Relaxed structures: R-3m B6O(10-11) on Pna21 BiInO3(100)

2 cells of B6O(10-11) on 1 of BiInO3(100), with [1-210] along [010]; the film is strained by +4.6% and −4.8% in the plane and +0.0% along its normal. The learned potential PET-MAD placed the film on the substrate, for up to three pairs of terminations. DFT then relaxed up to 6 Å on each side of the interface, with the rest of the substrate held and the rest of the film rigid, and the same atoms of each slab alone.

The interface (96 B, 14 Bi, 14 In and 58 O atoms), relaxed in r2SCAN+rVV10:
182
Lattice="5.6183 0 0 0 8.3225 0 0 0 50.4" pbc="T T F"
O 3.938 1.858 6.639
O 3.833 5.842 6.569
Bi 3.04 0.002 7.1
O 0.732 3.949 7.267
In 5.562 5.933 7.691
In 0.024 2.031 7.762
Bi 2.853 4.308 7.758
O 4.978 8.033 7.953
O 1.873 6.187 8.532
O 1.795 1.15 8.654
O 4.517 5.354 9.454
O 4.769 1.953 9.715
O 2.126 3.852 10.254
Bi 5.581 8.252 10.264
In 2.781 1.85 10.53
In 2.779 5.98 10.57
O 3.441 8.021 10.848
Bi 5.614 4.11 10.979
O 0.9 6.107 11.573
O 1.094 1.204 11.808
O 3.903 5.366 12.336
O 3.706 1.941 12.584
Bi 2.816 8.309 13.214
O 0.643 3.872 13.287
In 0.002 1.855 13.566
In 5.616 6.017 13.564
O 4.975 8.034 13.843
Bi 2.802 4.148 13.915
O 1.912 6.102 14.545
O 1.715 1.204 14.794
O 4.524 5.366 15.322
O 4.721 1.941 15.57
Bi 5.611 8.309 16.2
O 2.166 3.872 16.273
In 2.811 6.017 16.55
In 2.807 1.855 16.551
O 3.452 8.034 16.828
Bi 0.007 4.148 16.901
O 0.897 6.102 17.531
O 1.094 1.204 17.779
O 3.903 5.366 18.307
O 3.706 1.941 18.556
Bi 2.816 8.309 19.186
O 0.643 3.872 19.258
In 0.002 1.855 19.537
In 5.616 6.017 19.535
O 4.975 8.034 19.814
Bi 2.802 4.148 19.887
O 1.912 6.102 20.517
O 1.715 1.204 20.765
O 4.524 5.366 21.293
O 4.741 1.992 21.553
Bi 0.006 0.074 22.296
O 2.168 3.906 22.258
In 2.802 1.904 22.462
In 2.843 6.034 22.473
O 3.382 8.086 22.679
Bi 0.045 4.11 22.877
O 0.955 6.091 23.472
O 1.107 1.374 23.767
O 3.885 5.413 24.336
O 3.634 2.039 24.511
Bi 2.837 8.307 24.944
O 5.032 8.086 25.105
O 0.676 3.909 25.19
In 0.033 6.135 25.414
Bi 2.752 3.985 25.677
In 5.553 1.733 25.823
O 1.793 6.067 26.602
O 1.873 0.996 26.694
O 4.776 7.515 27.817
B 1.932 0.222 27.892
B 4.819 2.56 27.873
O 1.984 3.491 27.904
B 1.918 6.726 27.872
B 4.786 4.232 28.146
B 3.461 7.596 28.447
B 3.278 3.425 28.529
B 0.679 3.455 28.515
B 0.445 7.609 28.49
B 1.072 0.707 29.37
B 2.865 0.697 29.352
B 0.073 2.024 29.368
B 3.893 2.003 29.354
B 0.069 4.898 29.404
B 3.87 4.889 29.398
B 1.077 6.208 29.38
B 2.836 6.194 29.35
B 0.513 7.602 30.247
B 3.411 7.591 30.226
B 0.62 3.437 30.265
B 3.331 3.424 30.266
B 1.969 0.154 30.792
B 4.785 2.541 30.795
B 4.783 4.323 30.817
B 1.966 6.71 30.815
O 1.975 3.441 30.969
O 4.771 7.617 30.959
O 1.972 0.813 32.133
O 4.781 4.974 32.133
B 4.78 1.728 32.274
B 1.971 4.127 32.287
B 1.971 5.889 32.274
B 4.78 8.288 32.287
B 0.613 0.841 32.847
B 3.331 0.847 32.847
B 0.521 5.008 32.847
B 3.422 5.002 32.847
B 0.064 2.257 33.719
B 3.878 2.261 33.72
B 1.064 3.569 33.718
B 2.866 3.567 33.719
B 1.069 6.422 33.72
B 2.873 6.418 33.719
B 0.057 7.728 33.719
B 3.873 7.731 33.718
B 0.611 0.818 34.591
B 3.324 0.824 34.588
B 0.515 4.985 34.588
B 3.42 4.979 34.591
B 4.777 1.701 35.152
B 1.963 4.097 35.162
B 1.968 5.862 35.152
B 4.772 8.258 35.162
O 1.967 0.849 35.306
O 4.776 5.01 35.306
O 4.781 2.385 36.483
O 1.972 6.546 36.483
B 1.971 1.538 36.636
B 1.971 3.3 36.624
B 4.78 5.699 36.636
B 4.78 7.461 36.624
B 0.521 2.418 37.196
B 3.422 2.412 37.196
B 0.613 6.574 37.196
B 3.331 6.58 37.196
B 1.064 0.98 38.067
B 2.866 0.978 38.068
B 1.069 3.833 38.069
B 2.873 3.829 38.068
B 0.057 5.139 38.068
B 3.873 5.141 38.067
B 0.064 7.99 38.068
B 3.878 7.994 38.069
B 0.515 2.395 38.937
B 3.42 2.39 38.941
B 0.611 6.551 38.941
B 3.324 6.557 38.937
B 1.963 1.507 39.511
B 1.968 3.273 39.501
B 4.772 5.669 39.511
B 4.777 7.434 39.501
O 4.776 2.421 39.655
O 1.967 6.582 39.655
O 1.968 3.95 40.822
O 4.777 8.111 40.822
B 1.968 0.686 40.972
B 4.777 3.096 40.985
B 4.777 4.848 40.972
B 1.967 7.257 40.985
B 0.614 3.967 41.532
B 3.324 3.966 41.533
B 0.515 8.127 41.533
B 3.423 8.128 41.532
B 1.068 1.219 42.408
B 2.869 1.219 42.408
B 0.063 2.51 42.4
B 3.875 2.511 42.402
B 0.06 5.38 42.408
B 3.877 5.38 42.408
B 1.065 6.673 42.402
B 2.872 6.672 42.4
B 0.698 3.945 43.302
B 3.236 3.947 43.301
B 0.426 8.108 43.301
B 3.507 8.106 43.302
B 1.97 0.59 43.736
B 4.779 3.148 43.711
B 4.779 4.751 43.736
B 1.97 7.309 43.711
O 1.968 3.939 43.939
O 4.777 8.1 43.939

The strained slab of R-3m B6O(10-11) alone (96 B and 16 O atoms), relaxed in r2SCAN+rVV10:
112
Lattice="5.6183 0 0 0 8.3225 0 0 0 30.24" pbc="T T F"
O 2.153 3.808 7.059
O 4.962 7.97 7.058
B 2.153 0.445 7.303
B 4.962 3.008 7.288
B 4.962 4.606 7.303
B 2.153 7.169 7.288
B 0.885 3.81 7.701
B 3.421 3.81 7.702
B 0.612 7.971 7.702
B 3.694 7.971 7.701
B 1.249 1.066 8.599
B 3.058 1.066 8.598
B 0.247 2.387 8.595
B 4.06 2.386 8.595
B 0.248 5.227 8.598
B 4.058 5.227 8.599
B 1.251 6.548 8.595
B 3.056 6.548 8.595
B 0.809 3.788 9.475
B 3.498 3.788 9.476
B 0.689 7.949 9.476
B 3.618 7.949 9.475
B 2.154 0.508 10.026
B 4.963 2.894 10.031
B 4.963 4.669 10.026
B 2.154 7.055 10.031
O 2.153 3.801 10.199
O 4.963 7.962 10.199
O 2.155 1.165 11.36
O 4.964 5.327 11.36
B 4.963 0.318 11.513
B 4.962 2.08 11.501
B 2.153 4.479 11.513
B 2.153 6.241 11.501
B 0.795 1.193 12.074
B 3.513 1.199 12.074
B 0.704 5.36 12.074
B 3.605 5.354 12.074
B 0.246 2.609 12.946
B 4.061 2.613 12.947
B 1.247 3.922 12.944
B 3.049 3.919 12.945
B 1.252 6.774 12.947
B 3.055 6.771 12.946
B 0.24 8.081 12.945
B 4.056 8.083 12.944
B 0.793 1.17 13.818
B 3.506 1.176 13.814
B 0.697 5.337 13.814
B 3.602 5.331 13.818
B 4.954 0.288 14.389
B 4.96 2.053 14.378
B 2.145 4.449 14.389
B 2.151 6.214 14.378
O 2.149 1.201 14.532
O 4.958 5.362 14.532
O 4.964 2.737 15.709
O 2.155 6.898 15.709
B 2.153 1.89 15.863
B 2.153 3.652 15.85
B 4.963 6.051 15.863
B 4.962 7.813 15.85
B 0.704 2.77 16.423
B 3.605 2.764 16.423
B 0.795 6.926 16.423
B 3.513 6.932 16.423
B 0.246 0.02 17.295
B 4.061 0.024 17.296
B 1.247 1.332 17.294
B 3.049 1.33 17.294
B 1.252 4.185 17.296
B 3.055 4.181 17.295
B 0.24 5.491 17.294
B 4.056 5.493 17.294
B 0.697 2.748 18.164
B 3.602 2.742 18.167
B 0.793 6.903 18.167
B 3.506 6.909 18.164
B 2.145 1.86 18.738
B 2.151 3.625 18.728
B 4.954 6.021 18.738
B 4.96 7.786 18.728
O 4.958 2.773 18.882
O 2.149 6.934 18.882
O 4.96 0.14 20.048
O 2.151 4.302 20.048
B 2.15 1.038 20.199
B 4.959 3.448 20.211
B 4.96 5.2 20.199
B 2.15 7.609 20.211
B 0.697 0.157 20.76
B 3.605 0.158 20.758
B 0.796 4.319 20.758
B 3.506 4.318 20.76
B 1.251 1.571 21.635
B 3.052 1.571 21.635
B 0.246 2.862 21.627
B 4.057 2.864 21.628
B 0.243 5.732 21.635
B 4.06 5.732 21.635
B 1.248 7.025 21.628
B 3.055 7.024 21.627
B 0.609 0.138 22.528
B 3.69 0.136 22.528
B 0.88 4.297 22.528
B 3.418 4.299 22.528
B 4.962 3.5 22.937
B 2.152 7.661 22.937
B 2.152 0.942 22.962
B 4.961 5.103 22.962
O 4.96 0.13 23.166
O 2.15 4.291 23.166
